Relaxed structures: I4/mcm Ni2B(101) on P63mc GaN(10-10)

4 cells of Ni2B(101) on 4 of GaN(10-10), with [13-1] along [2-42-3]; the film is strained by +3.6% and +0.0% in the plane and −1.5% along its normal. The learned potential PET-MAD placed the film on the substrate, for up to three pairs of terminations. DFT then relaxed up to 6 Å on each side of the interface, with the rest of the substrate held and the rest of the film rigid, and the same atoms of each slab alone.

The interface (28 B, 56 Ga, 56 N and 56 Ni atoms), relaxed in r2SCAN+rVV10:
196
Lattice="6.3647 5.1828 0 -6.3647 5.1828 0 0 0 43.2" pbc="T T F"
N -3.182 3.224 7.108
N 0 3.224 7.108
N 3.183 3.224 7.108
N 0 8.407 7.108
Ga -3.184 5.015 7.372
Ga -0.001 5.015 7.372
Ga 3.181 5.015 7.372
Ga -0.001 10.198 7.372
Ga -1.59 2.605 7.913
Ga 1.593 2.605 7.913
Ga -1.59 7.788 7.913
Ga 1.593 7.788 7.913
N -4.774 5.841 7.987
N -1.592 5.841 7.987
N 1.591 5.841 7.987
N 4.773 5.841 7.987
N -1.59 3.223 9.833
N 1.592 3.223 9.833
N -1.59 8.406 9.833
N 1.592 8.406 9.833
Ga -4.774 5.163 9.887
Ga -1.592 5.163 9.887
Ga 1.59 5.163 9.887
Ga 4.773 5.163 9.887
Ga -3.181 2.606 10.741
Ga 0.001 2.606 10.741
Ga 3.184 2.606 10.741
Ga 0.001 7.788 10.741
N -0.002 0.646 10.751
N -3.184 5.829 10.751
N -0.002 5.829 10.751
N 3.18 5.829 10.751
Ga 0 0 12.589
N -3.182 3.23 12.589
N 0 3.23 12.589
N 3.182 3.23 12.589
Ga -3.182 5.183 12.589
Ga 0 5.183 12.589
Ga 3.182 5.183 12.589
N 0 8.413 12.589
Ga -1.591 2.591 13.508
Ga 1.591 2.591 13.508
N -4.774 5.822 13.508
N -1.591 5.822 13.508
N 1.591 5.822 13.508
N 4.774 5.822 13.508
Ga -1.591 7.774 13.508
Ga 1.591 7.774 13.508
N -1.591 3.23 15.345
N 1.591 3.23 15.345
Ga -4.774 5.183 15.345
Ga -1.591 5.183 15.345
Ga 1.591 5.183 15.345
Ga 4.774 5.183 15.345
N -1.591 8.413 15.345
N 1.591 8.413 15.345
N 0 0.639 16.264
Ga -3.182 2.591 16.264
Ga 0 2.591 16.264
Ga 3.182 2.591 16.264
N -3.182 5.822 16.264
N 0 5.822 16.264
N 3.182 5.822 16.264
Ga 0 7.774 16.264
Ga 0 0 18.101
N -3.182 3.23 18.101
N 0 3.23 18.101
N 3.182 3.23 18.101
Ga -3.182 5.183 18.101
Ga 0 5.183 18.101
Ga 3.182 5.183 18.101
N 0 8.413 18.101
Ga -1.591 2.591 19.02
Ga 1.591 2.591 19.02
N -4.774 5.822 19.02
N -1.591 5.822 19.02
N 1.591 5.822 19.02
N 4.774 5.822 19.02
Ga -1.591 7.774 19.02
Ga 1.591 7.774 19.02
N 1.585 3.244 20.846
N -1.587 8.425 20.838
N -1.591 3.237 20.854
Ga -4.79 5.184 20.853
Ga -1.587 5.187 20.854
Ga 1.587 5.197 20.87
Ga 4.774 5.191 20.858
N 1.585 8.417 20.855
Ga 3.186 2.612 21.736
N -3.196 5.844 21.747
N -0.002 0.653 21.795
Ga 0.004 2.603 21.765
N -0.014 5.828 21.788
N 3.193 5.827 21.774
Ga -0.012 7.776 21.767
Ga 3.18 7.768 21.756
N 3.214 3.269 23.547
N -3.172 3.271 23.578
N 0.018 3.273 23.599
Ga -3.174 5.2 23.554
Ga 3.196 5.225 23.649
Ga 6.314 5.207 23.644
N -0.043 8.45 23.585
Ga -0.005 5.229 23.668
N 1.603 5.931 24.426
Ga -1.581 2.653 24.519
Ga 1.667 2.73 24.514
N -1.638 5.821 24.543
N -4.785 5.876 24.533
Ga 1.568 7.877 24.483
N 4.774 5.857 24.582
Ga -1.631 7.752 24.591
B -4.771 5.595 25.957
Ni -2.552 5.062 26.132
Ni 1.875 6.372 26.304
Ni -1.137 9.251 26.325
Ni 0.396 2.675 26.447
Ni 4.481 6.465 26.514
Ni 2.903 2.838 26.697
B -1.426 3.471 26.66
B 0.128 7.491 26.709
B 3.29 4.798 26.754
Ni -0.271 5.248 26.761
Ni 1.405 9.014 26.767
Ni 0.186 0.542 27.712
Ni -1.517 7.084 27.748
Ni -3.025 3.071 27.792
Ni 1.65 4.436 27.878
B -1.826 4.91 28.045
B 2.988 6.162 28.038
B 1.374 2.344 28.112
Ni -3.738 5.816 28.069
B -0.214 8.811 28.098
Ni 1.105 7.085 28.425
Ni -0.566 3.221 28.471
Ni 4.246 4.451 28.457
Ni 2.959 2.696 29.372
Ni -4.959 4.114 29.367
Ni -0.24 5.402 29.378
Ni 4.561 6.637 29.351
B 5.871 4.949 29.618
B -2.161 6.211 29.556
B 1.07 3.664 29.683
B 2.689 7.575 29.674
Ni 0.712 1.491 29.888
Ni -2.469 4.142 29.89
Ni 2.312 5.429 29.926
Ni -0.88 7.974 29.908
Ni -0.521 3.291 30.953
Ni 4.253 4.586 30.953
Ni -3.703 5.882 30.953
Ni 1.07 7.178 30.953
B -0.875 1.151 31.215
B -4.057 3.742 31.215
B 0.717 5.038 31.215
B -2.466 7.629 31.215
Ni 2.004 3.346 31.486
Ni -1.178 5.937 31.486
Ni 3.595 7.233 31.486
Ni 0.413 9.824 31.486
Ni 0.714 1.631 32.523
Ni -2.468 4.222 32.523
Ni 2.305 5.518 32.523
Ni -0.877 8.109 32.523
B -1.173 2.535 32.79
B 3.6 3.83 32.79
B -4.356 5.126 32.79
B 0.418 6.422 32.79
Ni 0.063 4.287 33.031
Ni 4.836 5.583 33.031
Ni -3.12 6.879 33.031
Ni 1.654 8.174 33.031
Ni 1.986 3.453 34.057
Ni -1.196 6.044 34.057
Ni 3.577 7.34 34.057
Ni 0.395 9.931 34.057
B -1.525 3.922 34.381
B 3.249 5.218 34.381
B -4.707 6.514 34.381
B 0.066 7.809 34.381
Ni -0.262 2.21 34.66
Ni -3.444 4.801 34.66
Ni 1.329 6.097 34.66
Ni -1.853 8.688 34.66
Ni -0.002 4.372 35.678
Ni 4.772 5.668 35.678
Ni -3.184 6.964 35.678
Ni 1.589 8.259 35.678
B 1.353 2.693 35.844
B -1.83 5.284 35.844
B 2.944 6.58 35.844
B -0.238 9.171 35.844
Ni -2.214 3.184 36.087
Ni 2.559 4.48 36.087
Ni -5.397 5.775 36.087
Ni -0.623 7.071 36.087

The strained slab of I4/mcm Ni2B(101) alone (28 B and 56 Ni atoms), relaxed in r2SCAN+rVV10:
84
Lattice="6.3647 5.1828 0 -6.3647 5.1828 0 0 0 23.04" pbc="T T F"
Ni 0.419 2.652 6.641
Ni -2.763 5.244 6.641
Ni 2.01 6.538 6.641
Ni -1.172 9.13 6.641
B -1.45 3.591 6.913
B 3.323 4.885 6.913
B -4.632 6.182 6.913
B 0.142 7.478 6.913
Ni 2.904 2.685 7.049
Ni -0.279 5.276 7.049
Ni 4.494 6.569 7.048
Ni 1.313 9.163 7.049
Ni 0.111 0.59 8.08
Ni -3.071 3.181 8.079
Ni 1.702 4.477 8.08
Ni -1.48 7.069 8.08
B 1.371 2.338 8.359
B -1.811 4.93 8.359
B 2.963 6.225 8.359
B -0.22 8.817 8.359
Ni -0.53 3.231 8.694
Ni 4.243 4.527 8.694
Ni -3.713 5.822 8.694
Ni 1.061 7.118 8.694
Ni -1.825 1.522 9.678
Ni 2.949 2.818 9.678
Ni -5.007 4.114 9.678
Ni -0.234 5.409 9.678
B 1.069 3.72 9.954
B 5.843 5.016 9.954
B -2.113 6.311 9.954
B 2.661 7.607 9.954
Ni 0.705 1.57 10.2
Ni -2.478 4.161 10.2
Ni 2.296 5.457 10.2
Ni -0.887 8.049 10.2
Ni -0.53 3.35 11.258
Ni 4.243 4.646 11.258
Ni -3.712 5.941 11.258
Ni 1.061 7.237 11.258
B -0.884 1.21 11.52
B -4.066 3.801 11.52
B 0.707 5.097 11.52
B -2.475 7.689 11.52
Ni 1.995 3.405 11.791
Ni -1.187 5.997 11.791
Ni 3.586 7.292 11.791
Ni 0.404 9.883 11.791
Ni 0.705 1.69 12.828
Ni -2.477 4.281 12.828
Ni 2.296 5.577 12.828
Ni -0.886 8.168 12.828
B -1.182 2.594 13.094
B 3.591 3.89 13.094
B -4.365 5.186 13.094
B 0.409 6.481 13.094
Ni 0.053 4.347 13.336
Ni 4.827 5.642 13.336
Ni -3.129 6.938 13.336
Ni 1.645 8.234 13.336
Ni 1.977 3.512 14.362
Ni -1.205 6.103 14.362
Ni 3.568 7.399 14.362
Ni 0.386 9.99 14.362
B 1.649 1.39 14.686
B -1.534 3.982 14.686
B 3.24 5.277 14.686
B 0.057 7.869 14.686
Ni -0.271 2.269 14.965
Ni -3.453 4.86 14.965
Ni 1.32 6.156 14.965
Ni -1.862 8.747 14.965
Ni -0.011 4.432 15.982
Ni 4.763 5.727 15.982
Ni -3.193 7.023 15.982
Ni 1.58 8.319 15.982
B 1.344 2.752 16.149
B -1.839 5.344 16.149
B 2.935 6.639 16.149
B -0.248 9.231 16.149
Ni -2.224 3.243 16.392
Ni 2.55 4.539 16.392
Ni -5.406 5.835 16.392
Ni -0.632 7.13 16.392
